Relaxed structures from a DFT study of MoHCp adsorbed on Mo(111)

They can include metastable forms and reference structures, such as a clean host or a free molecule. Learned potentials proposed many of the starting structures, and made any amorphous part.

A slab (C5H6Mo85), relaxed in rev-vdW-DF2 with the first 42 atoms held:
96
Lattice="11.7814 0 0 -5.8907 10.203 0 0 0 27.5" pbc="T T F"
Mo 9.257 0.486 6
Mo 1.683 1.943 6
Mo 5.891 3.401 6
Mo -1.683 4.859 6
Mo 2.525 6.316 6
Mo 6.732 7.774 6
Mo -0.841 9.231 6
Mo 6.732 0.972 6.909
Mo -0.841 2.429 6.909
Mo 3.366 3.887 6.909
Mo 7.574 5.344 6.909
Mo 0 6.802 6.909
Mo 4.208 8.26 6.909
Mo -3.366 9.717 6.909
Mo 0 0 7.818
Mo 4.208 1.458 7.818
Mo 8.415 2.915 7.818
Mo 0.842 4.373 7.818
Mo 5.049 5.83 7.818
Mo -2.525 7.288 7.818
Mo 1.683 8.745 7.818
Mo 9.257 0.486 8.727
Mo 1.683 1.943 8.727
Mo 5.891 3.401 8.727
Mo -1.683 4.859 8.727
Mo 2.525 6.316 8.727
Mo 6.732 7.774 8.727
Mo -0.841 9.231 8.727
Mo 6.732 0.972 9.636
Mo -0.841 2.429 9.636
Mo 3.366 3.887 9.636
Mo 7.574 5.344 9.636
Mo 0 6.802 9.636
Mo 4.208 8.26 9.636
Mo -3.366 9.717 9.636
Mo 0 0 10.545
Mo 4.208 1.458 10.545
Mo 8.415 2.915 10.545
Mo 0.842 4.373 10.545
Mo 5.049 5.83 10.545
Mo -2.525 7.288 10.545
Mo 1.683 8.745 10.545
Mo 9.259 0.487 11.465
Mo 1.681 1.945 11.47
Mo 5.889 3.4 11.47
Mo -1.686 4.863 11.476
Mo 2.52 6.317 11.454
Mo 6.732 7.77 11.467
Mo -0.842 9.23 11.471
Mo 6.735 0.97 12.389
Mo -0.845 2.427 12.392
Mo 3.364 3.889 12.359
Mo 7.578 5.336 12.393
Mo -0.02 6.789 12.381
Mo 4.212 8.262 12.386
Mo -3.364 9.708 12.386
Mo 4.186 1.486 13.301
Mo 8.421 2.915 13.297
Mo 0.852 4.375 13.303
Mo 5.034 5.822 13.303
Mo -2.53 7.282 13.304
Mo 1.68 8.746 13.304
Mo 5.889 10.187 13.293
Mo 2.514 6.34 14.12
Mo 1.66 1.946 14.217
Mo 5.898 3.396 14.22
Mo -0.834 9.239 14.243
Mo 9.255 0.489 14.263
Mo -1.661 4.846 14.288
Mo 6.71 7.734 14.263
Mo 6.711 0.999 15.016
Mo -0.828 2.412 15.031
Mo 7.57 5.321 15.031
Mo -3.37 9.72 15.005
Mo 3.367 3.898 15.126
Mo -0.06 6.815 15.087
Mo 4.211 8.284 15.051
Mo 8.409 2.911 15.747
Mo 4.206 1.375 15.768
Mo -2.564 7.303 15.771
Mo 1.689 8.742 15.848
Mo 5.885 10.183 15.759
Mo 0.884 4.332 15.891
Mo 5.016 5.793 15.902
Mo 2.462 6.412 16.654
H 0.746 7.377 16.892
C 2.739 3.462 17.358
C 4.139 3.992 17.362
H 2.57 2.394 17.575
H 4.966 3.301 17.583
C 1.895 4.469 18.062
C 4.091 5.316 18.052
H 0.953 4.208 18.557
C 2.758 5.502 18.607
H 4.967 5.748 18.552
H 2.512 6.145 19.451

A slab (C5H6Mo85), relaxed in rev-vdW-DF2 with the first 42 atoms held:
96
Lattice="11.7814 0 0 -5.8907 10.203 0 0 0 27.5" pbc="T T F"
Mo 9.257 0.486 6
Mo 1.683 1.943 6
Mo 5.891 3.401 6
Mo -1.683 4.859 6
Mo 2.525 6.316 6
Mo 6.732 7.774 6
Mo -0.841 9.231 6
Mo 6.732 0.972 6.909
Mo -0.841 2.429 6.909
Mo 3.366 3.887 6.909
Mo 7.574 5.344 6.909
Mo 0 6.802 6.909
Mo 4.208 8.26 6.909
Mo -3.366 9.717 6.909
Mo 0 0 7.818
Mo 4.208 1.458 7.818
Mo 8.415 2.915 7.818
Mo 0.842 4.373 7.818
Mo 5.049 5.83 7.818
Mo -2.525 7.288 7.818
Mo 1.683 8.745 7.818
Mo 9.257 0.486 8.727
Mo 1.683 1.943 8.727
Mo 5.891 3.401 8.727
Mo -1.683 4.859 8.727
Mo 2.525 6.316 8.727
Mo 6.732 7.774 8.727
Mo -0.841 9.231 8.727
Mo 6.732 0.972 9.636
Mo -0.841 2.429 9.636
Mo 3.366 3.887 9.636
Mo 7.574 5.344 9.636
Mo 0 6.802 9.636
Mo 4.208 8.26 9.636
Mo -3.366 9.717 9.636
Mo 0 0 10.545
Mo 4.208 1.458 10.545
Mo 8.415 2.915 10.545
Mo 0.842 4.373 10.545
Mo 5.049 5.83 10.545
Mo -2.525 7.288 10.545
Mo 1.683 8.745 10.545
Mo 9.252 0.487 11.453
Mo 1.684 1.941 11.465
Mo 5.894 3.401 11.469
Mo -1.682 4.856 11.469
Mo 2.523 6.319 11.465
Mo 6.732 7.774 11.469
Mo -0.841 9.233 11.472
Mo 6.719 0.966 12.39
Mo -0.838 2.432 12.393
Mo 3.365 3.881 12.393
Mo 7.576 5.341 12.399
Mo -0.003 6.799 12.4
Mo 4.212 8.25 12.393
Mo -3.364 9.714 12.399
Mo 4.214 1.46 13.297
Mo 8.416 2.908 13.302
Mo 0.836 4.362 13.287
Mo 5.041 5.833 13.287
Mo -2.53 7.286 13.287
Mo 1.679 8.748 13.303
Mo 5.887 10.2 13.281
Mo 9.257 0.477 14.168
Mo 1.679 1.929 14.282
Mo 5.892 3.411 14.286
Mo -1.684 4.875 14.297
Mo 2.504 6.316 14.284
Mo 6.733 7.777 14.291
Mo -0.864 9.229 14.3
Mo 3.359 3.885 15.014
Mo 7.562 5.357 15.025
Mo -0.012 6.79 15.028
Mo 4.205 8.25 15.048
Mo -3.356 9.716 15.034
Mo 6.705 0.976 15.073
Mo -0.84 2.422 15.052
Mo 0.846 4.363 15.749
Mo 5.033 5.817 15.745
Mo -2.535 7.28 15.742
Mo 11.767 0.007 15.807
Mo 4.176 1.482 15.765
Mo 8.423 2.922 15.781
Mo 1.681 8.721 15.798
Mo 9.285 0.402 16.818
H 7.632 1.397 16.769
H 5.992 9.675 18.283
C 4.951 10.006 18.411
H 3.827 8.054 18.461
C 3.817 9.134 18.58
C 10.418 1.134 18.752
H -0.733 2.018 18.752
C 2.704 9.93 18.971
C 9.037 1.085 19.073
H 1.702 9.568 19.189
H 8.418 1.935 19.348

A slab (C5H6Mo85), relaxed in rev-vdW-DF2 with the first 42 atoms held:
96
Lattice="11.7814 0 0 -5.8907 10.203 0 0 0 27.5" pbc="T T F"
Mo 9.257 0.486 6
Mo 1.683 1.943 6
Mo 5.891 3.401 6
Mo -1.683 4.859 6
Mo 2.525 6.316 6
Mo 6.732 7.774 6
Mo -0.841 9.231 6
Mo 6.732 0.972 6.909
Mo -0.841 2.429 6.909
Mo 3.366 3.887 6.909
Mo 7.574 5.344 6.909
Mo 0 6.802 6.909
Mo 4.208 8.26 6.909
Mo -3.366 9.717 6.909
Mo 0 0 7.818
Mo 4.208 1.458 7.818
Mo 8.415 2.915 7.818
Mo 0.842 4.373 7.818
Mo 5.049 5.83 7.818
Mo -2.525 7.288 7.818
Mo 1.683 8.745 7.818
Mo 9.257 0.486 8.727
Mo 1.683 1.943 8.727
Mo 5.891 3.401 8.727
Mo -1.683 4.859 8.727
Mo 2.525 6.316 8.727
Mo 6.732 7.774 8.727
Mo -0.841 9.231 8.727
Mo 6.732 0.972 9.636
Mo -0.841 2.429 9.636
Mo 3.366 3.887 9.636
Mo 7.574 5.344 9.636
Mo 0 6.802 9.636
Mo 4.208 8.26 9.636
Mo -3.366 9.717 9.636
Mo 0 0 10.545
Mo 4.208 1.458 10.545
Mo 8.415 2.915 10.545
Mo 0.842 4.373 10.545
Mo 5.049 5.83 10.545
Mo -2.525 7.288 10.545
Mo 1.683 8.745 10.545
Mo 9.258 0.49 11.463
Mo 1.682 1.947 11.469
Mo 5.885 3.404 11.473
Mo -1.682 4.862 11.474
Mo 2.52 6.311 11.453
Mo 6.732 7.77 11.464
Mo -0.839 9.231 11.468
Mo 6.729 0.977 12.392
Mo -0.844 2.43 12.393
Mo 3.363 3.889 12.372
Mo 7.576 5.341 12.394
Mo -0.016 6.79 12.382
Mo 4.208 8.264 12.379
Mo -3.36 9.716 12.386
Mo 4.193 1.479 13.293
Mo 8.416 2.918 13.294
Mo 0.859 4.366 13.304
Mo 5.029 5.823 13.303
Mo -2.523 7.287 13.295
Mo 1.686 8.746 13.3
Mo 5.886 10.186 13.29
Mo 2.501 6.317 14.146
Mo 1.66 1.959 14.23
Mo -0.828 9.227 14.246
Mo 9.251 0.505 14.265
Mo 5.881 3.401 14.268
Mo -1.667 4.855 14.287
Mo 6.73 7.764 14.257
Mo 6.703 0.989 15.023
Mo -0.84 2.411 15.027
Mo 7.579 5.342 15.022
Mo 4.198 8.263 15.049
Mo -3.353 9.735 15.008
Mo 3.38 3.842 15.139
Mo -0.057 6.825 15.087
Mo 8.411 2.917 15.741
Mo 4.215 1.39 15.8
Mo 5.084 5.888 15.816
Mo -2.566 7.315 15.77
Mo 1.7 8.757 15.817
Mo 5.875 10.171 15.751
Mo 0.794 4.374 15.916
Mo 2.451 6.281 16.663
H 0.854 7.364 16.901
C 3.425 3.158 17.269
C 1.993 3.188 17.636
C 3.924 4.539 17.622
H 1.396 2.283 17.736
H 4.045 2.334 17.737
H 5.003 4.658 17.848
C 1.701 4.416 18.311
C 2.918 5.187 18.466
H 0.785 4.604 18.874
H 3.122 5.897 19.271

A slab (C5H6Mo85), relaxed in rev-vdW-DF2 with the first 42 atoms held:
96
Lattice="11.7814 0 0 -5.8907 10.203 0 0 0 27.5" pbc="T T F"
Mo 9.257 0.486 6
Mo 1.683 1.943 6
Mo 5.891 3.401 6
Mo -1.683 4.859 6
Mo 2.525 6.316 6
Mo 6.732 7.774 6
Mo -0.841 9.231 6
Mo 6.732 0.972 6.909
Mo -0.841 2.429 6.909
Mo 3.366 3.887 6.909
Mo 7.574 5.344 6.909
Mo 0 6.802 6.909
Mo 4.208 8.26 6.909
Mo -3.366 9.717 6.909
Mo 0 0 7.818
Mo 4.208 1.458 7.818
Mo 8.415 2.915 7.818
Mo 0.842 4.373 7.818
Mo 5.049 5.83 7.818
Mo -2.525 7.288 7.818
Mo 1.683 8.745 7.818
Mo 9.257 0.486 8.727
Mo 1.683 1.943 8.727
Mo 5.891 3.401 8.727
Mo -1.683 4.859 8.727
Mo 2.525 6.316 8.727
Mo 6.732 7.774 8.727
Mo -0.841 9.231 8.727
Mo 6.732 0.972 9.636
Mo -0.841 2.429 9.636
Mo 3.366 3.887 9.636
Mo 7.574 5.344 9.636
Mo 0 6.802 9.636
Mo 4.208 8.26 9.636
Mo -3.366 9.717 9.636
Mo 0 0 10.545
Mo 4.208 1.458 10.545
Mo 8.415 2.915 10.545
Mo 0.842 4.373 10.545
Mo 5.049 5.83 10.545
Mo -2.525 7.288 10.545
Mo 1.683 8.745 10.545
Mo 9.255 0.483 11.453
Mo 1.682 1.941 11.464
Mo 5.891 3.405 11.466
Mo -1.682 4.859 11.467
Mo 2.523 6.32 11.467
Mo 6.729 7.776 11.474
Mo -0.84 9.232 11.468
Mo 6.724 0.969 12.392
Mo -0.837 2.43 12.392
Mo 3.366 3.886 12.393
Mo 7.574 5.341 12.4
Mo -0.004 6.795 12.4
Mo 4.208 8.245 12.392
Mo -3.366 9.712 12.398
Mo 11.77 0 13.304
Mo 4.211 1.461 13.286
Mo 8.414 2.914 13.281
Mo 0.836 4.361 13.288
Mo 5.035 5.837 13.294
Mo -2.529 7.29 13.289
Mo 1.682 8.742 13.302
Mo 9.247 0.483 14.168
Mo 1.692 1.935 14.278
Mo 5.898 3.414 14.287
Mo -1.686 4.864 14.296
Mo 2.505 6.311 14.293
Mo 6.736 7.76 14.292
Mo -0.851 9.223 14.292
Mo 6.723 0.973 15.042
Mo 3.365 3.884 15.018
Mo 7.564 5.363 15.032
Mo -0.016 6.784 15.029
Mo -3.362 9.715 15.024
Mo -0.841 2.426 15.052
Mo 4.208 8.233 15.077
Mo 4.195 1.469 15.745
Mo -2.525 7.293 15.744
Mo -0.002 0.018 15.787
Mo 8.414 2.899 15.798
Mo 0.847 4.358 15.751
Mo 5.034 5.796 15.763
Mo 1.648 8.748 15.797
Mo 9.175 0.508 16.819
H 4.498 9.21 16.77
H 7.881 2.945 18.283
C 8.361 1.964 18.412
H 6.594 0.567 18.469
C 7.664 0.715 18.586
C 9.74 1.739 18.749
H -1.258 2.491 18.745
C 2.724 9.934 18.976
C 9.894 0.366 19.073
H 2.513 8.89 19.195
H 4.936 10.082 19.347

A slab (C5H6Mo85), relaxed in rev-vdW-DF2 with the first 42 atoms held:
96
Lattice="11.7814 0 0 -5.8907 10.203 0 0 0 27.5" pbc="T T F"
Mo 9.257 0.486 6
Mo 1.683 1.943 6
Mo 5.891 3.401 6
Mo -1.683 4.859 6
Mo 2.525 6.316 6
Mo 6.732 7.774 6
Mo -0.841 9.231 6
Mo 6.732 0.972 6.909
Mo -0.841 2.429 6.909
Mo 3.366 3.887 6.909
Mo 7.574 5.344 6.909
Mo 0 6.802 6.909
Mo 4.208 8.26 6.909
Mo -3.366 9.717 6.909
Mo 0 0 7.818
Mo 4.208 1.458 7.818
Mo 8.415 2.915 7.818
Mo 0.842 4.373 7.818
Mo 5.049 5.83 7.818
Mo -2.525 7.288 7.818
Mo 1.683 8.745 7.818
Mo 9.257 0.486 8.727
Mo 1.683 1.943 8.727
Mo 5.891 3.401 8.727
Mo -1.683 4.859 8.727
Mo 2.525 6.316 8.727
Mo 6.732 7.774 8.727
Mo -0.841 9.231 8.727
Mo 6.732 0.972 9.636
Mo -0.841 2.429 9.636
Mo 3.366 3.887 9.636
Mo 7.574 5.344 9.636
Mo 0 6.802 9.636
Mo 4.208 8.26 9.636
Mo -3.366 9.717 9.636
Mo 0 0 10.545
Mo 4.208 1.458 10.545
Mo 8.415 2.915 10.545
Mo 0.842 4.373 10.545
Mo 5.049 5.83 10.545
Mo -2.525 7.288 10.545
Mo 1.683 8.745 10.545
Mo 9.257 0.487 11.459
Mo 1.684 1.942 11.47
Mo 5.892 3.397 11.471
Mo -1.685 4.863 11.464
Mo 2.528 6.315 11.465
Mo 6.734 7.777 11.475
Mo -0.851 9.234 11.451
Mo 6.733 0.975 12.38
Mo -0.843 2.421 12.389
Mo 3.367 3.881 12.395
Mo 7.57 5.343 12.398
Mo 0.007 6.793 12.381
Mo 4.216 8.257 12.392
Mo -3.367 9.713 12.369
Mo 4.19 1.434 13.302
Mo 8.408 2.911 13.289
Mo 0.823 4.378 13.292
Mo 5.044 5.825 13.299
Mo -2.523 7.306 13.304
Mo 1.684 8.742 13.277
Mo -5.876 10.201 13.299
Mo -0.819 9.236 14.141
Mo 9.24 0.465 14.242
Mo 1.701 1.951 14.226
Mo 5.867 3.383 14.27
Mo -1.701 4.863 14.263
Mo 2.533 6.321 14.261
Mo 6.727 7.777 14.269
Mo 6.758 0.979 15.049
Mo -0.85 2.406 15.011
Mo 3.34 3.89 15.021
Mo 7.554 5.335 15.023
Mo 4.216 8.269 15.03
Mo 0.011 6.799 15.054
Mo -3.43 9.73 15.145
Mo 0.813 4.386 15.749
Mo 5.037 5.816 15.743
Mo 11.698 0.034 15.811
Mo 8.423 2.904 15.754
Mo -2.493 7.236 15.805
Mo 4.26 1.441 15.919
Mo 1.686 8.74 15.879
Mo -0.819 9.256 16.661
C -4.025 10.044 17.273
C 2.639 1.045 17.644
C -3.106 8.904 17.627
H 0.824 9.058 17.553
H 2.178 2.028 17.744
H -5.056 9.949 17.735
H -3.558 7.915 17.838
C 3.844 0.656 18.31
C -2.02 9.415 18.464
H 4.475 1.34 18.88
H -1.549 8.88 19.29
